Relaxed structures from a DFT study of these cases:
- an O vacancy with added 2 H near the interface of amorphous Al2O3 on amorphous InGaZnO4
- an O vacancy near the interface of amorphous Al2O3 on amorphous InGaZnO4

They can include metastable forms and reference structures, such as a clean host or a free molecule. Learned potentials proposed many of the starting structures, and made any amorphous part.

A periodic cell (Al52Ga20H2In20O157Zn20, charge +4), relaxed in r2SCAN:
271
Lattice="11 0 0 0 11 0 0 0 25.6374" pbc="T T T"
O 0.251 9.882 0.239
O 5.508 7.064 0.333
O 7.545 9.463 0.293
Ga 8.246 3.732 0.389
In 2.517 3.917 0.563
Zn 3.571 0.523 0.705
Zn 7.014 0.275 0.78
Ga 5.633 5.265 1.089
O 8.874 5.343 1.072
In 3.482 7.463 1.142
O 1.337 7.699 1.149
In 9.405 9.075 1.096
O 5.918 3.244 1.194
In 10.893 6.11 1.184
O 3.791 5.339 1.383
O 9.098 2.647 1.623
O 3.318 9.783 1.586
O 3.116 2.184 1.664
Zn 10.996 2.858 1.703
O 0.406 0.936 1.75
Zn 1.444 9.653 1.862
O 0.905 4.48 2.171
O 5.768 0.308 2.335
O 8.738 10.646 2.413
O 9.637 7.522 2.539
Ga 5.737 2.13 2.593
O 6.352 5.63 2.817
Zn 8.397 5.838 2.963
Ga 10.323 0.296 3.089
O 4.287 7.694 3.082
Ga 2.822 2.033 3.466
Zn 8.832 2.888 3.531
O 0.356 9.726 3.492
In 4.224 9.885 3.5
O 1.06 6.722 3.726
O 7.128 2.113 3.811
O 4.563 2.719 3.912
Zn 4.951 4.739 3.953
Ga 1.316 4.884 3.993
Ga 10.73 7.97 3.985
In 7.331 10.956 4.14
O 2.875 0.372 4.18
O 9.356 4.582 4.218
O 1.547 3.012 4.29
Zn 2.883 7.12 4.338
In 6.016 7.362 4.306
O 10.065 1.476 4.465
O 5.986 9.424 4.465
O 3.179 5.184 4.601
O 7.916 6.916 4.968
Zn 1.559 10.2 5.05
O 2.94 8.862 5.13
O 8.746 10.069 5.42
Ga 5.725 2.492 5.503
O 6.172 4.306 5.48
Zn 0.152 2.931 5.655
O 10.641 8.151 5.782
O 0.843 4.92 5.939
In 8.311 5.018 5.938
O 6.585 0.955 5.952
O 4.995 6.874 6.098
In 9.734 0.55 6.441
In 2.791 4.136 6.468
O 4.17 2.439 6.627
In 8.634 8.264 6.555
O 0.772 10.778 6.729
Zn 0.272 6.564 6.75
O 9.757 2.631 7.013
In 3.866 8.362 6.953
Zn 2.777 0.979 7.097
O 1.531 2.527 7.147
Zn 5.684 5.436 7.271
O 4.12 10.465 7.337
O 9.371 6.349 7.373
O 1.729 7.73 7.608
O 7.426 4.425 7.733
In 6.332 10.874 7.671
O 7.019 8.87 7.759
Ga 0.785 9.33 7.889
O 8.432 0.442 8.116
O 4.049 4.605 8.107
In 8.092 2.571 8.465
Ga 4.438 2.744 8.567
O 6.091 1.904 8.656
In 0.239 3.065 8.735
O 10.104 9.107 8.673
Zn 8.468 5.563 8.98
O 5.994 6.184 9.149
O 4.192 8.384 9.07
O 3.317 1.234 9.17
O 1.932 9.819 9.341
Ga 3.863 10.283 9.261
O 9.426 3.859 9.575
Zn 2.235 7.688 9.565
In 6.329 8.205 9.62
O 10.878 1.246 9.724
O 5.695 10.44 9.835
O 1.732 3.923 9.883
In 9.341 10.906 9.945
Zn 1.588 0.541 10.129
Ga 4.644 5.332 10.059
O 8.317 7.104 10.219
Ga 9.979 7.939 10.167
O 4.562 3.463 10.376
O 0.5 6.994 10.38
Zn 6.127 1.329 10.56
O 8.079 1.5 10.593
O 3.205 6.434 10.687
Ga 2.87 2.974 11.073
O 9.736 9.398 11.354
In 9.306 2.853 11.54
In 1.287 5.38 11.469
O 2.189 1.397 11.716
O 5.467 5.989 11.83
O 3.449 9.428 11.792
Zn 7.522 6.246 11.867
Ga 4.268 7.578 11.854
O 5.952 8.536 11.942
O 0.046 3.706 12.081
O 5.309 1.298 12.278
O 8.28 4.557 12.36
Zn 5.109 10.387 12.354
O 2.764 4.167 12.459
O 10.156 1.198 12.891
Ga 1.004 1.297 13.095
Zn 4.3 4.961 13.055
Ga 9.808 8.917 13.136
O 8.361 7.661 13.274
Ga 2.337 9.152 13.267
O 3.303 7.36 13.4
O 0.584 8.308 13.445
O 0.75 5.613 13.621
Ga 5.962 2.174 13.707
Ga 6.751 8.437 13.709
Al 0.164 4.005 13.789
O 5.891 4.057 13.864
O 1.562 10.759 13.932
O 7.797 2.314 13.988
Al 8.015 4.088 14.002
O 6.416 10.203 14.049
O 1.069 2.625 14.374
Al 0.769 6.986 14.626
O 9.461 9.891 14.681
In 9.331 1.038 14.826
O 9.685 4.014 14.832
O 5.815 7.453 15.112
O 3.196 9.211 15.056
Al 5.769 5.264 15.244
O 7.565 5.39 15.201
O 4.093 5.66 15.197
Al 3.732 7.481 15.194
O 5.282 1.428 15.3
O 10.312 7.168 15.623
Al 2.018 10.393 15.642
Al 6.265 10.967 15.63
O 2.076 6.814 15.768
O 3.131 3.4 15.899
Al 8.769 6.424 16.016
Al 1.538 2.53 16.098
Al 2.603 5.098 16.123
Al 9.889 8.884 16.084
O 7.787 0.641 16.297
O 2.266 0.966 16.315
Al 4.581 2.621 16.43
O 8.216 8.08 16.44
O 0.534 9.59 16.398
O 10.504 1.954 16.469
O 5.779 3.944 16.503
O 0.876 4.318 16.451
Al 10.187 3.737 16.584
O 5.643 9.714 16.68
Al 6.423 8.041 16.83
O 8.992 5.037 17.248
Al 7.222 4.44 17.323
O 4.259 7.661 17.335
O 6.701 6.145 17.598
O 2.823 10.129 17.649
Al 4.349 9.367 17.831
O 2.759 5.248 17.93
Al 7.829 1.243 17.962
O 4.31 1.846 17.973
O 1.615 2.509 18.106
Al 1.137 9.527 18.074
Al 2.646 0.979 18.177
O 7.601 3.015 18.287
Al 3.104 6.875 18.443
O 10.408 3.452 18.471
Al 1.299 4.296 18.485
Al 10.92 1.729 18.617
O 1.675 7.913 18.604
O 6.697 8.486 18.645
O 10.307 8.917 18.616
O 6.443 0.439 18.681
O 9.345 0.732 18.727
O 0.899 0.14 18.812
O 0.149 5.76 18.771
Al 9.662 4.892 19.146
Al 6.995 6.878 19.161
Al 0.098 7.422 19.253
Al 5.056 1.34 19.511
H 6.819 3 19.515
O 8.687 6.488 19.551
O 4.585 9.489 19.604
Al 9.502 10.201 19.63
Al 6.359 9.911 19.806
O 3.322 0.792 19.968
O 3.645 6.664 20.139
O 6.132 2.953 20.317
O 1.791 4.253 20.328
O 0.412 1.856 20.439
O 6.064 6.114 20.409
H 8.822 6.519 20.513
O 8.003 10.043 20.475
Al 0.939 0.147 20.719
O 1.948 9.642 20.795
O 5.704 0.448 20.947
O 9.699 4.626 20.904
O 0.094 7.358 20.987
Al 3.647 10.238 20.989
Al 2.881 5.407 21.098
O 10.407 10.326 21.089
Al 5.927 4.54 21.183
Al 4.98 7.416 21.274
O 6.265 8.652 21.433
Al 1.235 2.963 21.455
O 4.242 4.436 21.745
Al 1.629 8.149 21.84
Al 0.072 5.715 21.872
Al 6.693 1.534 21.964
O 3.598 8.41 22.047
Al 7.61 9.573 22.142
O 1.836 6.28 22.204
O 8.292 2.309 22.301
O 7.17 4.814 22.42
O 0.994 0.376 22.522
O 2.581 2.403 22.535
Al 8.873 4.176 22.453
O 0.394 3.982 22.629
O 3.87 10.928 22.744
Al 10.586 10.214 22.891
Al 4.03 3.224 23.02
O 9.697 5.949 23.008
O 5.107 6.633 23.026
O 9.06 9.045 23.002
O 6.989 0.026 23.056
O 5.605 2.425 23.07
Al 2.436 0.777 23.321
O 0.727 8.802 23.292
Al 4.104 7.987 23.694
Al 6.529 5.822 23.76
Al 9.251 7.445 23.798
Al 5.327 10.838 23.779
Al 8.779 1.757 23.949
O 10.02 0.521 24.202
O 9.332 3.553 24.228
O 7.537 7.199 24.208
O 5.335 9.14 24.277
Al 0.12 3.893 24.366
O 4.033 3.448 24.738
O 2.78 7.944 24.774
O 2.152 0.473 24.983
Al 1 8.35 25.049
Al 5.725 2.672 25.05
O 6.57 4.609 25.056
O 5.199 0.853 25.222
O 7.511 1.976 25.186
O 0.972 5.15 25.204
O 10.234 7.623 25.244
Al 6.536 8.258 25.243
O 0.617 2.546 25.36
Al 0.456 0.711 25.54

A periodic cell (Al52Ga20H2In20O157Zn20, charge +4), relaxed in r2SCAN:
271
Lattice="11 0 0 0 11 0 0 0 25.6374" pbc="T T T"
O 7.647 9.457 0.196
O 0.264 9.861 0.268
Ga 8.357 3.792 0.404
In 2.634 3.967 0.55
O 5.71 7.109 0.573
Zn 3.57 0.522 0.727
Zn 7.229 0.248 0.898
Ga 5.724 5.257 1.15
O 9.037 5.374 1.1
In 0.02 6.107 1.104
In 3.606 7.498 1.105
O 1.417 7.7 1.11
In 9.452 9.018 1.056
O 5.983 3.208 1.254
O 3.877 5.38 1.418
O 3.103 2.192 1.642
O 9.166 2.674 1.624
Zn 0.077 2.866 1.644
O 3.354 9.775 1.589
O 0.437 0.939 1.732
Zn 1.485 9.61 1.886
O 1.007 4.48 2.111
O 5.85 0.265 2.364
O 8.759 10.642 2.37
O 9.689 7.536 2.519
Ga 5.813 2.087 2.634
O 6.439 5.571 2.89
Zn 8.492 5.844 2.98
Ga 10.347 0.298 3.063
O 4.327 7.694 3.096
Ga 2.845 2.029 3.45
Zn 8.879 2.883 3.533
O 0.373 9.726 3.485
In 4.274 9.868 3.512
O 1.082 6.709 3.691
O 7.199 2.079 3.847
O 4.595 2.681 3.914
Zn 4.991 4.707 3.977
Ga 1.358 4.872 3.958
Ga 10.762 7.965 3.983
O 2.901 0.357 4.143
In 7.362 10.929 4.177
O 1.556 3.002 4.264
O 9.401 4.564 4.251
Zn 2.907 7.106 4.302
In 6.056 7.331 4.315
O 10.096 1.452 4.463
O 6.022 9.392 4.501
O 3.209 5.166 4.591
O 7.961 6.905 4.99
Zn 1.588 10.202 5.03
O 2.947 8.842 5.12
O 8.784 10.061 5.446
Ga 5.703 2.458 5.541
O 6.177 4.259 5.524
Zn 0.137 2.954 5.631
O 10.669 8.134 5.78
O 0.862 4.913 5.903
O 6.548 0.913 5.96
In 8.313 4.996 5.953
O 5.025 6.84 6.112
In 9.761 0.557 6.46
In 2.788 4.12 6.457
O 4.136 2.409 6.632
In 8.667 8.257 6.59
Zn 0.281 6.533 6.739
O 0.807 10.768 6.718
In 3.866 8.319 6.942
O 9.729 2.646 7.003
Zn 2.741 0.951 7.091
O 1.503 2.53 7.137
Zn 5.676 5.408 7.313
O 4.116 10.421 7.328
O 9.397 6.322 7.388
O 1.739 7.686 7.595
In 6.315 10.846 7.684
O 7.427 4.431 7.764
O 7.025 8.849 7.781
Ga 0.784 9.288 7.846
O 8.412 0.441 8.112
O 4.018 4.572 8.124
In 8.064 2.565 8.482
Ga 4.391 2.713 8.586
O 10.083 9.071 8.595
O 6.054 1.894 8.664
In 0.214 3.052 8.726
Zn 8.496 5.54 8.997
O 3.287 1.187 9.132
O 4.172 8.34 9.07
O 5.941 6.143 9.201
Ga 3.838 10.237 9.241
O 1.91 9.765 9.32
O 10.871 1.19 9.623
O 9.423 3.843 9.609
Zn 2.201 7.638 9.56
In 6.294 8.17 9.621
O 5.66 10.416 9.848
O 1.674 3.895 9.927
In 9.304 10.922 9.949
Zn 1.575 0.512 10.063
Ga 4.577 5.3 10.089
Ga 9.947 7.915 10.092
O 8.28 7.086 10.208
O 0.445 6.942 10.343
O 4.488 3.432 10.407
Zn 6.091 1.306 10.569
O 8.041 1.527 10.578
O 3.141 6.397 10.72
Ga 2.805 2.959 11.13
O 9.703 9.371 11.278
In 1.166 5.324 11.49
In 9.248 2.874 11.589
O 2.155 1.336 11.677
O 3.386 9.387 11.793
O 5.4 5.958 11.881
Zn 7.464 6.251 11.862
Ga 4.206 7.543 11.877
O 5.887 8.507 11.962
O 0.032 3.59 12.189
O 5.234 1.278 12.28
Zn 5.028 10.363 12.35
O 8.215 4.578 12.392
O 2.688 4.136 12.532
O 10.05 1.096 12.781
Ga 0.892 1.208 12.978
Zn 4.233 4.938 13.104
Ga 9.748 8.913 13.055
O 8.293 7.676 13.25
Ga 2.264 9.099 13.256
O 3.243 7.365 13.44
O 0.501 8.273 13.421
O 0.577 5.603 13.553
Ga 5.887 2.171 13.697
Ga 6.683 8.416 13.722
O 7.72 2.278 13.884
Al 0.203 3.939 13.934
O 1.454 10.689 13.881
O 5.856 4.073 13.957
Al 7.94 4.06 14.021
O 6.274 10.155 14.098
O 0.992 2.397 14.346
Al 0.634 6.942 14.595
O 9.438 9.948 14.557
In 9.289 1.096 14.76
O 9.58 3.805 14.815
O 3.067 9.184 15.116
O 3.984 5.668 15.213
O 5.835 7.384 15.193
O 5.312 1.483 15.347
O 7.558 5.312 15.34
Al 5.697 5.376 15.28
Al 3.563 7.461 15.266
O 10.196 7.196 15.593
Al 1.855 10.357 15.594
Al 6.2 10.954 15.664
O 1.923 6.771 15.766
O 3.12 3.373 15.858
O 0.803 4.258 15.93
Al 9.822 8.947 15.942
Al 1.567 2.457 16.026
Al 2.462 5.039 16.085
Al 8.67 6.521 16.164
O 7.79 0.552 16.256
O 2.26 0.87 16.305
Al 4.609 2.718 16.44
O 8.2 8.257 16.402
Al 10.206 3.757 16.541
O 0.405 9.615 16.45
O 10.475 1.945 16.565
O 5.664 4.145 16.635
O 5.549 9.692 16.743
Al 6.48 8.109 16.878
Al 7.288 4.523 17.177
O 9.138 5.117 17.257
O 4.013 7.606 17.335
O 6.97 6.306 17.575
O 2.719 10.054 17.823
Al 7.844 1.271 17.87
O 4.314 1.852 17.918
O 2.386 5.188 17.918
Al 4.231 9.281 17.85
O 1.662 2.492 17.998
O 7.701 3.032 17.983
Al 2.66 0.938 18.134
Al 0.964 9.499 18.16
O 10.627 3.664 18.392
Al 2.781 6.828 18.385
Al 10.916 1.778 18.476
O 1.315 7.788 18.633
O 6.46 0.507 18.67
O 6.775 8.566 18.685
O 0.848 0.187 18.813
O 9.306 0.898 18.799
Al 1.401 4.046 18.9
O 10.234 9.091 18.856
Al 9.688 4.987 19.137
Al 7.341 7.004 19.199
H 6.791 3.14 19.381
O 9.045 6.669 19.419
Al 5.099 1.505 19.472
Al 10.744 7.492 19.563
O 4.603 9.381 19.674
Al 6.413 10.019 19.796
Al 9.51 10.423 19.768
O 3.367 0.882 19.923
O 0.22 5.59 19.872
O 3.605 6.648 19.974
O 6.087 3.13 20.1
O 0.428 2.072 20.26
O 6.169 6.287 20.304
H 9.041 3.121 20.354
O 2.192 3.993 20.49
O 8.927 4.07 20.529
O 8.005 10.203 20.58
Al 0.989 0.33 20.666
Al 4.901 7.742 20.749
O 5.669 0.542 20.926
O 2.03 9.834 20.876
Al 3.722 10.454 21.006
Al 6.072 4.706 21.086
Al 3.039 5.406 21.122
O 10.456 10.6 21.214
O 0.144 7.699 21.252
O 6.269 8.699 21.411
Al 1.335 2.791 21.615
Al 0.252 5.879 21.733
O 4.455 4.555 21.756
Al 1.739 8.324 21.881
O 3.667 8.334 22.001
Al 6.7 1.453 22.101
O 1.939 6.306 22.155
Al 7.583 9.548 22.177
O 1.222 1 22.3
O 8.316 2.222 22.343
O 0.207 3.967 22.436
Al 8.906 4.154 22.428
O 7.208 4.801 22.444
O 9.681 5.91 22.661
O 3.91 10.991 22.777
O 2.718 2.728 22.864
Al 10.505 10.174 22.923
O 9.079 9.004 22.954
O 5.689 2.448 23.149
Al 4.245 3.469 23.135
O 6.93 10.951 23.101
O 0.9 9.11 23.331
Al 2.567 0.993 23.376
O 5.093 6.415 23.451
Al 4.18 7.856 23.638
Al 9.307 7.355 23.655
Al 6.614 5.741 23.839
Al 5.309 10.759 23.885
Al 8.858 1.765 23.993
O 10.1 0.494 24.145
O 9.366 3.579 24.218
O 7.64 7.14 24.205
Al 0.19 3.849 24.253
O 5.367 9.052 24.288
O 2.843 7.951 24.73
O 4.263 3.577 24.865
O 2.17 0.442 24.953
O 10.389 7.556 25.042
Al 1.094 8.405 25.019
Al 5.818 2.596 25.139
O 1.073 5.08 25.101
O 7.593 1.88 25.23
O 6.786 4.595 25.183
Al 6.616 8.205 25.236
O 5.186 0.837 25.262
O 0.583 2.494 25.279
Al 0.497 0.683 25.534

A periodic cell (Al52Ga20H2In20O157Zn20, charge +4), relaxed in r2SCAN:
271
Lattice="11 0 0 0 11 0 0 0 25.6374" pbc="T T T"
O 7.578 9.477 0.246
O 0.226 9.859 0.231
Ga 8.345 3.729 0.291
O 5.526 7.109 0.295
In 2.535 3.947 0.535
Zn 3.525 0.524 0.716
Zn 7.021 0.23 0.899
O 8.896 5.354 1.047
Ga 5.649 5.28 1.085
In 10.899 6.101 1.079
In 3.513 7.505 1.117
O 1.35 7.681 1.09
In 9.407 9.05 1.062
O 5.855 3.24 1.243
O 3.803 5.379 1.351
O 9.117 2.679 1.615
O 3.291 9.797 1.625
O 0.358 0.925 1.722
O 3.054 2.192 1.658
Zn 0.023 2.858 1.678
Zn 1.417 9.637 1.852
O 0.93 4.506 2.091
O 5.754 0.289 2.431
O 8.68 10.64 2.394
O 9.636 7.52 2.501
Ga 5.722 2.124 2.627
O 6.357 5.654 2.811
Zn 8.406 5.825 2.915
Ga 10.27 0.301 3.061
O 4.295 7.712 3.079
Ga 2.792 2.044 3.464
Zn 8.817 2.905 3.506
O 0.314 9.73 3.467
In 4.199 9.9 3.539
O 1.059 6.733 3.699
O 7.118 2.129 3.834
O 4.533 2.725 3.925
Zn 4.948 4.747 3.931
Ga 1.31 4.898 3.942
Ga 10.71 7.961 3.96
O 2.846 0.4 4.224
O 1.466 3.025 4.21
O 9.346 4.597 4.209
In 7.299 10.959 4.18
Zn 2.882 7.122 4.318
In 6.012 7.376 4.313
O 10.03 1.471 4.449
O 5.944 9.433 4.548
O 3.168 5.178 4.572
O 7.907 6.943 4.981
Zn 1.509 10.195 5.028
O 2.904 8.865 5.122
O 8.729 10.074 5.432
Ga 5.715 2.514 5.509
O 6.154 4.328 5.472
Zn 0.127 2.961 5.625
O 10.63 8.155 5.757
O 0.843 4.936 5.911
In 8.292 5.04 5.921
O 6.577 0.983 5.98
O 4.967 6.876 6.098
In 9.725 0.566 6.429
In 2.781 4.165 6.462
O 4.159 2.46 6.628
In 8.632 8.276 6.569
Zn 0.267 6.573 6.728
O 0.754 10.785 6.722
In 3.851 8.379 6.941
O 9.748 2.645 6.999
Zn 2.767 0.99 7.056
O 1.519 2.539 7.105
Zn 5.666 5.451 7.278
O 4.109 10.481 7.336
O 9.371 6.355 7.368
O 1.718 7.739 7.6
O 7.412 4.439 7.721
In 6.318 10.883 7.687
O 7.019 8.886 7.79
Ga 0.772 9.337 7.878
O 8.422 0.458 8.111
O 4.029 4.617 8.112
In 8.073 2.581 8.449
Ga 4.418 2.75 8.56
O 10.084 9.107 8.648
O 6.075 1.914 8.666
In 0.229 3.062 8.705
Zn 8.47 5.562 8.966
O 4.175 8.399 9.061
O 3.286 1.25 9.162
O 5.97 6.185 9.165
O 1.912 9.825 9.336
Ga 3.84 10.3 9.258
O 9.414 3.857 9.56
Zn 2.227 7.703 9.558
In 6.301 8.205 9.631
O 10.856 1.256 9.72
O 1.719 3.915 9.861
O 5.66 10.461 9.865
In 9.321 10.909 9.935
Zn 1.561 0.543 10.125
Ga 4.622 5.329 10.071
Ga 9.961 7.93 10.135
O 8.305 7.085 10.215
O 4.548 3.457 10.375
O 0.487 6.996 10.357
Zn 6.109 1.365 10.576
O 8.066 1.501 10.601
O 3.188 6.446 10.693
Ga 2.848 2.959 11.052
O 9.71 9.384 11.328
In 1.28 5.387 11.444
In 9.311 2.856 11.52
O 2.183 1.38 11.715
Zn 7.497 6.217 11.847
O 3.436 9.44 11.803
O 5.437 5.966 11.852
Ga 4.242 7.573 11.874
O 5.942 8.501 11.929
O 0.036 3.732 12.057
O 5.319 1.304 12.311
Zn 5.11 10.382 12.317
O 2.747 4.158 12.433
O 8.256 4.537 12.376
O 10.174 1.222 12.882
Ga 1.022 1.287 13.114
Zn 4.285 4.912 13.066
Ga 9.806 8.879 13.097
O 8.347 7.627 13.274
Ga 2.348 9.186 13.306
O 3.293 7.414 13.432
O 0.592 8.317 13.428
O 0.765 5.617 13.61
Ga 5.962 2.169 13.748
Ga 6.731 8.387 13.712
Al 0.179 4.008 13.763
O 5.902 4.06 13.904
O 7.794 2.299 14.045
Al 8.018 4.068 14.021
O 6.333 10.14 14.035
O 1.568 10.775 14.002
O 1.103 2.645 14.357
Al 0.774 6.993 14.61
O 9.489 9.893 14.609
In 9.349 1.021 14.804
O 9.701 3.997 14.808
O 4.04 5.655 15.137
O 3.191 9.225 15.119
Al 5.731 5.326 15.234
O 5.842 7.372 15.153
Al 3.702 7.486 15.235
O 7.571 5.318 15.313
O 5.322 1.439 15.368
O 10.308 7.191 15.588
Al 6.228 10.9 15.611
Al 2.005 10.392 15.733
O 2.051 6.82 15.786
O 3.127 3.401 15.913
Al 9.888 8.915 16.027
Al 1.534 2.536 16.091
Al 2.587 5.103 16.12
Al 8.777 6.475 16.051
O 7.812 0.445 16.234
O 2.269 0.984 16.38
O 10.571 1.945 16.437
O 8.232 8.141 16.409
Al 4.592 2.667 16.47
O 0.885 4.324 16.477
O 0.496 9.606 16.459
Al 10.212 3.74 16.551
O 5.711 4.057 16.568
O 5.651 9.671 16.716
Al 6.471 8.015 16.933
Al 7.273 4.532 17.157
O 9.095 5.089 17.229
O 4.241 7.65 17.355
O 6.871 6.215 17.65
O 2.778 10.102 17.688
O 7.755 2.905 17.823
Al 4.321 9.361 17.832
Al 7.801 1.068 17.861
O 2.859 5.264 17.917
O 4.307 1.899 18.008
Al 2.654 0.995 18.224
O 1.567 2.555 18.161
H 8.707 3.021 18.217
Al 1.085 9.472 18.165
O 10.085 3.326 18.443
Al 3.092 6.895 18.497
Al 10.908 1.717 18.575
Al 1.551 4.303 18.616
O 6.42 0.451 18.698
O 9.329 0.706 18.681
O 1.579 7.818 18.651
O 6.833 8.493 18.71
O 10.328 8.928 18.72
O 0.903 0.17 18.832
O 0.304 5.545 19.039
Al 9.672 4.949 19.109
Al 7.344 6.915 19.252
Al 10.91 7.31 19.364
O 9.061 6.593 19.466
Al 5.107 1.446 19.555
O 4.606 9.477 19.582
Al 9.506 10.212 19.653
Al 6.371 9.907 19.818
O 3.347 0.864 19.991
O 3.735 6.646 20.165
O 0.38 1.936 20.439
O 2.066 4.187 20.393
O 6.241 6.116 20.394
O 6.072 2.825 20.471
O 8.007 10.166 20.504
H 9.302 3.198 20.565
Al 0.954 0.207 20.725
O 9.115 4.144 20.687
O 2.015 9.747 20.791
O 5.657 0.347 20.993
Al 3.746 10.328 20.996
Al 6.028 4.501 21.109
O 0.308 7.377 21.075
O 10.433 10.367 21.093
Al 3.038 5.415 21.207
Al 5.087 7.42 21.241
O 6.339 8.668 21.426
Al 1.296 2.986 21.463
Al 6.63 1.651 21.822
O 4.383 4.447 21.839
Al 1.776 8.257 21.811
O 3.68 8.489 21.991
Al 0.314 5.917 22.143
Al 7.647 9.606 22.138
O 2.046 6.31 22.349
O 8.252 2.295 22.351
O 0.974 0.459 22.526
O 0.309 4.072 22.493
Al 8.79 4.175 22.544
O 7.103 4.766 22.503
O 2.565 2.466 22.623
O 9.661 5.978 22.782
O 3.851 10.976 22.796
Al 10.617 10.211 22.875
Al 4.091 3.194 23.045
O 5.119 6.706 23.015
O 9.094 9.032 22.958
O 7.141 0.1 23.114
O 5.553 2.192 23.167
O 0.816 8.86 23.265
Al 2.414 0.804 23.359
Al 9.224 7.422 23.714
Al 4.157 8.1 23.654
Al 5.361 0.006 23.771
Al 8.46 1.324 23.849
Al 6.469 5.821 23.788
O 9.953 0.431 24.182
O 9.316 3.743 24.243
O 7.542 7.181 24.186
O 5.416 9.245 24.2
Al 0.09 3.844 24.298
O 4.067 3.438 24.76
O 2.844 8.052 24.759
O 2.106 0.445 25.004
Al 1.039 8.378 25.012
Al 5.723 2.643 25.148
O 6.555 4.615 25.101
O 0.987 5.117 25.079
O 10.274 7.586 25.124
O 7.512 1.967 25.214
Al 6.552 8.295 25.181
O 5.216 0.827 25.343
O 0.566 2.51 25.295
Al 0.395 0.697 25.519
